Relaxed structures: Cs2InCl5

In Cs2InCl5, every Cl atom was replaced by Br or I. Each began in the structure of Cs2InCl5, and the atoms and the lattice relaxed within its symmetry.

Cs2InCl5 (P4/mmm), relaxed in r2SCAN+SOC (our DFT code):
{"group": "P4/mmm", "cell": {"a": 7.459, "c": 5.192}, "sites": [["Cl", "1b", 0, 0, 0.5], ["Cl", "4j", 0.2363, 0.2363, 0], ["Cs", "2e", 0, 0.5, 0.5], ["In", "1a", 0, 0, 0]]}

Cs2InCl5 (P4/mmm), relaxed in LDA (CP2K):
{"group": "P4/mmm", "cell": {"a": 7.102, "c": 5.088}, "sites": [["Cl", "1b", 0, 0, 0.5], ["Cl", "4j", 0.246, 0.246, 0], ["Cs", "2e", 0, 0.5, 0.5], ["In", "1a", 0, 0, 0]]}

Cs2InBr5 (P4/mmm), relaxed in HSE06 (our DFT code):
{"group": "P4/mmm", "cell": {"a": 7.871, "c": 5.528}, "sites": [["Br", "1b", 0, 0, 0.5], ["Br", "4j", 0.238, 0.238, 0], ["Cs", "2e", 0, 0.5, 0.5], ["In", "1a", 0, 0, 0]]}

Cs2InBr5 (P4/mmm), relaxed in PBEsol (our DFT code):
{"group": "P4/mmm", "cell": {"a": 7.638, "c": 5.455}, "sites": [["Br", "1b", 0, 0, 0.5], ["Br", "4j", 0.2448, 0.2448, 0], ["Cs", "2e", 0, 0.5, 0.5], ["In", "1a", 0, 0, 0]]}

Cs2InBr5 (P4/mmm), relaxed in r2SCAN (our DFT code):
{"group": "P4/mmm", "cell": {"a": 7.775, "c": 5.506}, "sites": [["Br", "1b", 0, 0, 0.5], ["Br", "4j", 0.2415, 0.2415, 0], ["Cs", "2e", 0, 0.5, 0.5], ["In", "1a", 0, 0, 0]]}

Cs2InBr5 (P4/mmm), relaxed in r2SCAN+SOC (our DFT code):
{"group": "P4/mmm", "cell": {"a": 7.774, "c": 5.506}, "sites": [["Br", "1b", 0, 0, 0.5], ["Br", "4j", 0.2416, 0.2416, 0], ["Cs", "2e", 0, 0.5, 0.5], ["In", "1a", 0, 0, 0]]}

Cs2InBr5 (P4/mmm), relaxed in LDA (CP2K):
{"group": "P4/mmm", "cell": {"a": 7.438, "c": 5.384}, "sites": [["Br", "1b", 0, 0, 0.5], ["Br", "4j", 0.2502, 0.2502, 0], ["Cs", "2e", 0, 0.5, 0.5], ["In", "1a", 0, 0, 0]]}

Cs2InI5 (P4/mmm), unstable to distortion according to a learned potential, relaxed in HSE06 (our DFT code):
{"group": "P4/mmm", "cell": {"a": 8.405, "c": 5.977}, "sites": [["Cs", "2e", 0, 0.5, 0.5], ["I", "1b", 0, 0, 0.5], ["I", "4j", 0.2427, 0.2427, 0], ["In", "1a", 0, 0, 0]]}

Cs2InI5 (P4/mmm), unstable to distortion according to a learned potential, relaxed in PBEsol (our DFT code):
{"group": "P4/mmm", "cell": {"a": 8.157, "c": 5.876}, "sites": [["Cs", "2e", 0, 0.5, 0.5], ["I", "1b", 0, 0, 0.5], ["I", "4j", 0.2493, 0.2493, 0], ["In", "1a", 0, 0, 0]]}

Cs2InI5 (P4/mmm), unstable to distortion according to a learned potential, relaxed in r2SCAN (our DFT code):
{"group": "P4/mmm", "cell": {"a": 8.35, "c": 5.955}, "sites": [["Cs", "2e", 0, 0.5, 0.5], ["I", "1b", 0, 0, 0.5], ["I", "4j", 0.2455, 0.2455, 0], ["In", "1a", 0, 0, 0]]}

Cs2InI5 (P4/mmm), unstable to distortion according to a learned potential, relaxed in r2SCAN+SOC (our DFT code):
{"group": "P4/mmm", "cell": {"a": 8.353, "c": 5.96}, "sites": [["Cs", "2e", 0, 0.5, 0.5], ["I", "1b", 0, 0, 0.5], ["I", "4j", 0.2459, 0.2459, 0], ["In", "1a", 0, 0, 0]]}

Cs2InI5 (P4/mmm), unstable to distortion according to a learned potential, relaxed in LDA (CP2K):
{"group": "P4/mmm", "cell": {"a": 7.999, "c": 5.797}, "sites": [["Cs", "2e", 0, 0.5, 0.5], ["I", "1b", 0, 0, 0.5], ["I", "4j", 0.2533, 0.2533, 0], ["In", "1a", 0, 0, 0]]}

Cs2InBr5 (P4/mmm), held on the lattice of Cs2InCl5, relaxed in HSE06 (our DFT code):
{"group": "P4/mmm", "cell": {"a": 7.573, "c": 5.208}, "sites": [["Br", "1b", 0, 0, 0.5], ["Br", "4j", 0.2476, 0.2476, 0], ["Cs", "2e", 0, 0.5, 0.5], ["In", "1a", 0, 0, 0]]}

Cs2InBr5 (P4/mmm), held on the lattice of Cs2InCl5, relaxed in PBEsol (our DFT code):
{"group": "P4/mmm", "cell": {"a": 7.352, "c": 5.152}, "sites": [["Br", "1b", 0, 0, 0.5], ["Br", "4j", 0.2541, 0.2541, 0], ["Cs", "2e", 0, 0.5, 0.5], ["In", "1a", 0, 0, 0]]}

Cs2InBr5 (P4/mmm), held on the lattice of Cs2InCl5, relaxed in r2SCAN (our DFT code):
{"group": "P4/mmm", "cell": {"a": 7.46, "c": 5.192}, "sites": [["Br", "1b", 0, 0, 0.5], ["Br", "4j", 0.2515, 0.2515, 0], ["Cs", "2e", 0, 0.5, 0.5], ["In", "1a", 0, 0, 0]]}

Cs2InBr5 (P4/mmm), held on the lattice of Cs2InCl5, relaxed in r2SCAN+SOC (our DFT code):
{"group": "P4/mmm", "cell": {"a": 7.459, "c": 5.192}, "sites": [["Br", "1b", 0, 0, 0.5], ["Br", "4j", 0.2515, 0.2515, 0], ["Cs", "2e", 0, 0.5, 0.5], ["In", "1a", 0, 0, 0]]}

Cs2InBr5 (P4/mmm), held on the lattice of Cs2InCl5, relaxed in LDA (CP2K):
{"group": "P4/mmm", "cell": {"a": 7.102, "c": 5.088}, "sites": [["Br", "1b", 0, 0, 0.5], ["Br", "4j", 0.2604, 0.2604, 0], ["Cs", "2e", 0, 0.5, 0.5], ["In", "1a", 0, 0, 0]]}
